Relaxed structures from a DFT study of SiHCl3 adsorbed on fluorinated α-Al2O3(0001), with 15.3 bridging F per nm²

They can include metastable forms and reference structures, such as a clean host or a free molecule. Learned potentials proposed many of the starting structures, and made any amorphous part.

The free adsorbate (3 Cl, 1 H and 1 Si atoms), relaxed in r2SCAN+rVV10:
5
pbc="F F F"
Si 0.107 0.021 -0.023
H 1.514 0.302 -0.325
Cl -0.826 -0.632 -1.703
Cl -0.792 1.717 0.637
Cl -0.003 -1.408 1.414

A slab (42 Al, 3 Cl, 42 F, 1 H, 42 O and 1 Si atoms), relaxed in r2SCAN+rVV10 with the first 28 atoms held:
131
Lattice="12.5758 0 0 -6.2879 10.891 0 0 0 27" pbc="T T F"
F 10.91 0.639 5
F 1.387 1.123 5.001
F 3.873 1.349 5.001
F 6.419 2.195 5.001
F 9.472 2.679 5
F -0.618 2.905 5
F 1.928 3.751 5
F 4.981 4.235 5
F 7.466 4.461 5
F -2.563 5.307 5
F 0.489 5.791 5
F 2.975 6.017 5
F 5.521 6.863 5
F -4.002 7.347 5
F -1.516 7.573 5
F 1.03 8.419 5.001
F 4.082 8.903 5
F 6.568 9.129 5
F -3.462 9.975 5
F -0.409 10.459 5
F 2.077 10.684 5
Al 5.391 1.038 5.824
Al 0.899 2.593 5.824
Al 8.984 4.149 5.824
Al 4.492 5.705 5.824
Al 0.001 7.261 5.824
Al -4.49 8.817 5.824
Al 3.594 10.373 5.824
Al 2.696 0.519 6.153
Al 10.78 2.074 6.153
Al 6.289 3.631 6.153
Al 1.797 5.186 6.152
Al -2.694 6.742 6.152
Al 5.391 8.298 6.152
Al 0.899 9.854 6.153
O 4.28 0.076 7.066
O 6.778 0.556 7.066
O 9.605 0.924 7.066
O -0.212 1.632 7.066
O 2.286 2.112 7.066
O 5.113 2.48 7.066
O 7.873 3.188 7.066
O 10.371 3.668 7.066
O 0.621 4.036 7.066
O 3.381 4.744 7.066
O 5.88 5.224 7.066
O 8.707 5.592 7.065
O -1.11 6.3 7.066
O 1.388 6.779 7.066
O 4.215 7.148 7.066
O 6.975 7.856 7.066
O -3.102 8.336 7.066
O -0.276 8.703 7.066
O 2.483 9.412 7.066
O 4.982 9.891 7.066
O -4.768 10.259 7.066
Al 0.001 0 7.882
Al 8.085 1.556 7.882
Al 3.593 3.112 7.881
Al -0.898 4.668 7.881
Al 7.187 6.224 7.881
Al 2.696 7.779 7.881
Al -1.796 9.335 7.881
Al 5.39 1.037 8.425
Al 0.899 2.593 8.426
Al 8.984 4.149 8.425
Al 4.492 5.705 8.425
Al 0.001 7.261 8.425
Al -4.491 8.817 8.426
Al 3.594 10.373 8.426
O 8.362 0.112 9.242
O 11.188 0.483 9.243
O 1.112 0.961 9.243
O 3.869 1.668 9.241
O 6.698 2.038 9.24
O 9.197 2.517 9.242
O -0.622 3.224 9.243
O 2.205 3.594 9.242
O 4.704 4.073 9.24
O 7.464 4.781 9.24
O -2.285 5.15 9.241
O 0.214 5.629 9.242
O 2.972 6.336 9.242
O 5.799 6.707 9.242
O 8.298 7.186 9.242
O -1.519 7.892 9.242
O 1.308 8.261 9.242
O 3.808 8.74 9.242
O 6.565 9.448 9.243
O -3.184 9.818 9.243
O -0.684 10.296 9.242
Al 2.696 0.519 10.164
Al 10.779 2.075 10.165
Al 6.288 3.631 10.158
Al 1.797 5.186 10.161
Al -2.694 6.743 10.161
Al 5.391 8.298 10.164
Al 0.899 9.853 10.161
Al 0 0 10.477
Al 8.084 1.556 10.478
Al 3.594 3.112 10.478
Al -0.898 4.668 10.476
Al 7.187 6.223 10.477
Al 2.696 7.779 10.476
Al -1.796 9.336 10.477
F 7.054 0.399 11.307
F 9.598 1.244 11.313
F -0.486 1.469 11.312
F 2.566 1.957 11.312
F 5.112 2.794 11.304
F 7.6 3.029 11.306
F -1.928 3.514 11.312
F 0.616 4.355 11.312
F 3.106 4.581 11.31
F 6.153 5.068 11.305
F 8.704 5.91 11.307
F -1.383 6.136 11.311
F 1.667 6.625 11.311
F 4.21 7.465 11.312
F 6.702 7.691 11.312
F -2.825 8.181 11.311
F -0.281 9.021 11.311
F 2.21 9.247 11.311
F 5.26 9.736 11.312
F -4.773 10.578 11.312
F -2.281 10.804 11.312
Cl 6.54 1.697 14.241
Cl 4.625 4.407 14.248
Cl 7.929 4.714 14.215
Si 6.373 3.609 14.905
H 6.385 3.615 16.371

A slab (42 Al, 3 Cl, 42 F, 1 H, 42 O and 1 Si atoms), relaxed in r2SCAN+rVV10 with the first 28 atoms held:
131
Lattice="12.5758 0 0 -6.2879 10.891 0 0 0 27" pbc="T T F"
F 10.91 0.639 5
F 1.387 1.123 5.001
F 3.873 1.349 5.001
F 6.419 2.195 5.001
F 9.472 2.679 5
F -0.618 2.905 5
F 1.928 3.751 5
F 4.981 4.235 5
F 7.466 4.461 5
F -2.563 5.307 5
F 0.489 5.791 5
F 2.975 6.017 5
F 5.521 6.863 5
F -4.002 7.347 5
F -1.516 7.573 5
F 1.03 8.419 5.001
F 4.082 8.903 5
F 6.568 9.129 5
F -3.462 9.975 5
F -0.409 10.459 5
F 2.077 10.684 5
Al 5.391 1.038 5.824
Al 0.899 2.593 5.824
Al 8.984 4.149 5.824
Al 4.492 5.705 5.824
Al 0.001 7.261 5.824
Al -4.49 8.817 5.824
Al 3.594 10.373 5.824
Al 2.696 0.519 6.153
Al 10.78 2.075 6.153
Al 6.289 3.631 6.153
Al 1.797 5.186 6.152
Al -2.694 6.742 6.152
Al 5.391 8.298 6.152
Al 0.899 9.854 6.153
O 4.28 0.076 7.066
O 6.778 0.556 7.066
O 9.605 0.924 7.066
O -0.212 1.632 7.066
O 2.286 2.112 7.066
O 5.114 2.48 7.066
O 7.873 3.188 7.066
O 10.371 3.668 7.066
O 0.622 4.036 7.066
O 3.381 4.744 7.066
O 5.88 5.224 7.066
O 8.706 5.591 7.065
O -1.11 6.3 7.066
O 1.388 6.779 7.066
O 4.215 7.148 7.065
O 6.975 7.856 7.066
O -3.103 8.335 7.066
O -0.276 8.703 7.066
O 2.483 9.412 7.066
O 4.982 9.892 7.066
O -4.768 10.259 7.066
Al 0.001 0 7.881
Al 8.085 1.556 7.881
Al 3.594 3.112 7.881
Al -0.898 4.668 7.881
Al 7.187 6.224 7.881
Al 2.696 7.779 7.881
Al -1.796 9.335 7.883
Al 5.39 1.037 8.426
Al 0.899 2.594 8.425
Al 8.983 4.149 8.425
Al 4.492 5.705 8.425
Al 0.001 7.261 8.426
Al -4.491 8.817 8.425
Al 3.594 10.372 8.425
O 8.362 0.113 9.241
O 11.188 0.482 9.242
O 1.112 0.961 9.242
O 3.87 1.67 9.24
O 6.697 2.039 9.241
O 9.197 2.517 9.242
O -0.621 3.224 9.243
O 2.205 3.595 9.242
O 4.705 4.074 9.242
O 7.463 4.78 9.242
O -2.286 5.15 9.241
O 0.214 5.628 9.241
O 2.972 6.336 9.241
O 5.799 6.706 9.242
O 8.298 7.184 9.241
O -1.519 7.893 9.243
O 1.307 8.262 9.241
O 3.808 8.741 9.242
O 6.565 9.448 9.242
O -3.184 9.818 9.242
O -0.684 10.296 9.242
Al 2.695 0.52 10.16
Al 10.78 2.074 10.164
Al 6.288 3.631 10.163
Al 1.797 5.187 10.162
Al -2.695 6.742 10.162
Al 5.391 8.298 10.163
Al 0.899 9.854 10.162
Al 0.001 0 10.476
Al 8.084 1.556 10.476
Al 3.593 3.112 10.476
Al -0.898 4.668 10.476
Al 7.187 6.223 10.476
Al 2.696 7.78 10.476
Al -1.797 9.336 10.48
F 7.053 0.402 11.307
F 9.598 1.243 11.312
F -0.486 1.468 11.312
F 2.563 1.958 11.31
F 5.108 2.799 11.311
F 7.599 3.024 11.311
F -1.926 3.513 11.312
F 0.616 4.358 11.314
F 3.107 4.58 11.311
F 6.158 5.069 11.311
F 8.701 5.91 11.31
F -1.386 6.136 11.308
F 1.668 6.624 11.307
F 4.21 7.466 11.311
F 6.701 7.692 11.311
F -2.828 8.18 11.309
F -0.28 9.022 11.314
F 2.211 9.249 11.307
F 5.261 9.736 11.312
F -4.772 10.579 11.312
F -2.281 10.811 11.304
Cl 0.054 6.995 14.17
Cl -2.021 9.579 14.314
Cl 1.26 10.074 14.428
Si -0.25 8.832 14.973
H -0.288 8.725 16.435

A slab (42 Al, 3 Cl, 42 F, 1 H, 42 O and 1 Si atoms), relaxed in r2SCAN+rVV10 with the first 28 atoms held:
131
Lattice="12.5758 0 0 -6.2879 10.891 0 0 0 27" pbc="T T F"
F 10.91 0.639 5
F 1.387 1.123 5.001
F 3.873 1.349 5.001
F 6.419 2.195 5.001
F 9.472 2.679 5
F -0.618 2.905 5
F 1.928 3.751 5
F 4.981 4.235 5
F 7.466 4.461 5
F -2.563 5.307 5
F 0.489 5.791 5
F 2.975 6.017 5
F 5.521 6.863 5
F -4.002 7.347 5
F -1.516 7.573 5
F 1.03 8.419 5.001
F 4.082 8.903 5
F 6.568 9.129 5
F -3.462 9.975 5
F -0.409 10.459 5
F 2.077 10.684 5
Al 5.391 1.038 5.824
Al 0.899 2.593 5.824
Al 8.984 4.149 5.824
Al 4.492 5.705 5.824
Al 0.001 7.261 5.824
Al -4.49 8.817 5.824
Al 3.594 10.373 5.824
Al 2.696 0.519 6.153
Al 10.78 2.075 6.153
Al 6.289 3.631 6.153
Al 1.797 5.186 6.153
Al -2.694 6.742 6.152
Al 5.39 8.298 6.152
Al 0.899 9.854 6.153
O 4.28 0.076 7.066
O 6.778 0.556 7.066
O 9.605 0.924 7.066
O -0.212 1.632 7.066
O 2.287 2.112 7.066
O 5.113 2.48 7.066
O 7.873 3.188 7.065
O 10.372 3.668 7.066
O 0.622 4.036 7.066
O 3.381 4.744 7.066
O 5.88 5.223 7.065
O 8.707 5.591 7.065
O -1.11 6.3 7.066
O 1.389 6.78 7.066
O 4.215 7.147 7.066
O 6.975 7.856 7.065
O -3.102 8.336 7.066
O -0.276 8.704 7.066
O 2.483 9.412 7.066
O 4.982 9.892 7.066
O -4.767 10.259 7.066
Al 0.001 0 7.882
Al 8.086 1.556 7.88
Al 3.594 3.112 7.881
Al -0.897 4.668 7.881
Al 7.187 6.224 7.88
Al 2.696 7.78 7.882
Al -1.795 9.335 7.881
Al 5.39 1.037 8.426
Al 0.899 2.593 8.426
Al 8.984 4.15 8.425
Al 4.492 5.705 8.425
Al 0.002 7.261 8.426
Al -4.49 8.817 8.425
Al 3.594 10.373 8.425
O 8.362 0.113 9.241
O 11.188 0.483 9.242
O 1.112 0.961 9.243
O 3.87 1.668 9.242
O 6.697 2.039 9.242
O 9.197 2.518 9.24
O -0.621 3.225 9.242
O 2.206 3.594 9.242
O 4.706 4.073 9.242
O 7.464 4.78 9.242
O -2.285 5.15 9.242
O 0.215 5.629 9.243
O 2.972 6.336 9.242
O 5.801 6.705 9.238
O 8.3 7.184 9.24
O -1.519 7.892 9.242
O 1.308 8.261 9.244
O 3.807 8.74 9.24
O 6.566 9.449 9.241
O -3.183 9.818 9.242
O -0.683 10.296 9.243
Al 2.695 0.518 10.164
Al 10.78 2.075 10.161
Al 6.288 3.631 10.163
Al 1.798 5.187 10.164
Al -2.694 6.742 10.162
Al 5.392 8.297 10.158
Al 0.901 9.854 10.165
Al -0.001 0 10.479
Al 8.084 1.557 10.475
Al 3.594 3.111 10.477
Al -0.897 4.668 10.476
Al 7.188 6.223 10.475
Al 2.698 7.78 10.479
Al -1.795 9.335 10.477
F 7.058 0.402 11.312
F 9.599 1.246 11.307
F -0.486 1.469 11.312
F 2.566 1.956 11.312
F 5.109 2.799 11.311
F 7.599 3.025 11.311
F -1.926 3.513 11.311
F 0.617 4.355 11.312
F 3.108 4.58 11.312
F 6.158 5.07 11.31
F 8.702 5.91 11.311
F -1.383 6.136 11.311
F 1.67 6.624 11.314
F 4.218 7.46 11.302
F 6.705 7.694 11.303
F -2.824 8.18 11.312
F -0.28 9.023 11.312
F 2.213 9.249 11.312
F 5.254 9.734 11.307
F -4.774 10.577 11.312
F -2.282 10.803 11.312
Cl 10.3 0.214 14.262
Cl 6.529 8.951 14.371
Cl 3.391 7.857 14.479
Si 4.654 9.346 15.041
H 4.672 9.434 16.504
